Relaxed surfaces of SrSe6Sc8As4 (P2/m)

Miller indices refer to the conventional cell with roughly a = 6.7 Å, b = 3.9 Å, c = 16.8 Å, beta = 97.7°. A slab's termination, or an adsorbate's site, needn't be the most stable one. Unless it was free, the lattice is the bulk crystal's, which may come from another functional.

A (001) slab with Sc2Se4 beyond the crystal's formula (As8Sc18Se16Sr2), relaxed in r2SCAN:
44
Lattice="6.6946 0 0 0 7.8063 0 0 0 35.4072" pbc="T T F"
Sc 3.355 1.952 8.384
Se 4.498 3.913 9.346
Se 4.498 7.796 9.346
Se 1.094 1.952 9.354
Se 1.125 5.855 9.424
Sc 5.581 1.952 11.034
Sc 2.194 3.986 10.966
Sc 5.675 5.855 10.953
Sc 2.194 7.723 10.966
As 6.687 0.004 12.527
As 3.343 1.952 12.51
As 6.687 3.899 12.527
As 3.386 5.855 12.511
Sc 4.433 0.008 14.112
Sc 1.149 1.952 14.131
Sc 4.433 3.896 14.112
Sc 1.147 5.855 14.139
Se 2.241 3.905 15.621
Se 5.566 5.855 15.639
Se 2.241 7.804 15.621
Se 5.562 1.952 15.651
Sr 0 0 17.704
Sr 0 3.903 17.704
Se 4.453 0.002 19.786
Se 1.128 1.952 19.768
Se 4.453 3.901 19.786
Se 1.133 5.855 19.756
Sc 5.548 1.952 21.268
Sc 2.262 3.911 21.295
Sc 5.546 5.855 21.276
Sc 2.262 7.799 21.295
As 3.309 1.952 22.896
As 0.008 3.907 22.88
As 3.352 5.855 22.897
As 0.008 7.802 22.88
Sc 4.5 0.083 24.441
Sc 4.5 3.82 24.441
Sc 1.113 5.855 24.373
Sc 1.019 1.952 24.455
Se 5.569 1.952 25.983
Se 2.197 0.01 26.061
Se 2.197 3.893 26.061
Se 5.601 5.855 26.053
Sc 3.34 5.855 27.023

A (001) slab with As4Sc8Se6 beyond the crystal's formula (As8Sc16Se12Sr), relaxed in r2SCAN:
37
Lattice="3.9032 0 0 0 6.6946 0 0 0 44.6419" pbc="T T F"
Se 0 0.022 7.677
Se 1.952 3.37 7.677
Sc 1.952 1.13 9.001
Sc 0 4.478 9.001
As 0 2.247 10.798
As 1.952 5.596 10.798
Sc 0 0.01 12.217
Sc 1.952 3.359 12.213
Se 1.952 1.127 13.966
Se 0 4.473 13.968
Sc 0 2.237 15.646
Sc 1.952 5.595 15.65
As 0 0.001 17.143
As 1.952 3.357 17.135
Sc 0 4.437 18.734
Sc 1.952 1.144 18.755
Se 0 2.245 20.244
Se 1.952 5.562 20.264
Sr 0 0 22.321
Se 1.952 1.133 24.378
Se 0 4.45 24.397
Sc 0 2.257 25.908
Sc 1.952 5.551 25.887
As 0 -0.001 27.499
As 1.952 3.337 27.507
Sc 1.952 1.099 28.992
Sc 0 4.457 28.996
Se 0 2.221 30.674
Se 1.952 5.567 30.676
Sc 1.952 3.336 32.429
Sc 0 6.684 32.424
As 1.952 1.099 33.844
As 0 4.448 33.844
Sc 0 2.217 35.641
Sc 1.952 5.565 35.641
Se 1.952 3.325 36.965
Se 0 6.672 36.965
